Relaxed structures: InSe on PtTeSe

In the stack, the two sheets are strained by up to about 3% to share a cell.

The stack (In24Pt13Se37Te13), relaxed in r2SCAN+rVV10:
87
Lattice="13.8575 0 0 6.9288 12.001 0 0 0 25.4713" pbc="T T F"
Te 2.131 0.616 7.008
Te 12.258 1.535 7.007
Te 8.526 2.461 7.004
Te 4.799 3.387 7.005
Te 14.924 4.307 7.005
Te 11.192 5.229 7.005
Te 7.465 6.154 7.005
Te 17.591 7.078 7.006
Te 13.857 8.002 7.005
Te 10.126 8.925 7.007
Te 6.397 9.848 7.008
Te 16.521 10.771 7.006
Te 12.789 11.696 7.005
Pt 0.001 -0.001 8.425
Pt 10.127 0.923 8.419
Pt 6.394 1.847 8.421
Pt 2.666 2.769 8.418
Pt 12.792 3.691 8.415
Pt 9.061 4.614 8.42
Pt 5.333 5.541 8.419
Pt 15.457 6.462 8.413
Pt 11.724 7.386 8.416
Pt 7.995 8.309 8.42
Pt 18.122 9.233 8.417
Pt 14.39 10.156 8.416
Pt 10.658 11.078 8.419
Se 7.989 0.31 9.725
Se 4.266 1.232 9.727
Se 14.398 2.155 9.723
Se 10.662 3.073 9.725
Se 6.931 4.001 9.728
Se 3.205 4.93 9.715
Se 13.329 5.842 9.706
Se 9.593 6.761 9.723
Se 5.862 7.698 9.725
Se 15.983 8.623 9.71
Se 12.252 9.534 9.716
Se 8.528 10.46 9.73
Se 18.651 11.389 9.727
Se 2.619 0.171 13.121
Se 9.551 0.169 13.124
Se 6.084 2.169 13.122
Se 13.006 2.171 13.125
Se 2.614 4.165 13.133
Se 9.545 4.173 13.124
Se 6.084 6.166 13.124
Se 13.009 6.175 13.142
Se 9.549 8.176 13.125
Se 16.481 8.165 13.138
Se 6.085 10.168 13.12
Se 13.019 10.175 13.132
In 0.31 0.169 14.407
In 7.24 0.172 14.409
In 3.776 2.167 14.409
In 10.702 2.171 14.409
In 7.238 4.169 14.408
In 14.167 4.167 14.412
In 3.777 6.168 14.412
In 10.698 6.171 14.411
In 7.238 8.171 14.407
In 14.168 8.172 14.414
In 10.701 10.171 14.408
In 17.635 10.173 14.41
In 0.31 0.17 17.194
In 7.239 0.171 17.193
In 3.775 2.17 17.193
In 10.702 2.171 17.193
In 7.239 4.17 17.193
In 14.167 4.17 17.194
In 3.775 6.169 17.194
In 10.702 6.171 17.194
In 7.239 8.17 17.193
In 14.168 8.171 17.195
In 10.703 10.171 17.194
In 17.632 10.171 17.194
Se 2.619 0.17 18.477
Se 9.549 0.17 18.478
Se 6.084 2.17 18.478
Se 13.012 2.169 18.477
Se 2.619 4.17 18.477
Se 9.548 4.17 18.478
Se 6.084 6.171 18.478
Se 13.012 6.17 18.477
Se 9.548 8.171 18.477
Se 16.478 8.17 18.477
Se 6.084 10.171 18.477
Se 13.013 10.171 18.477
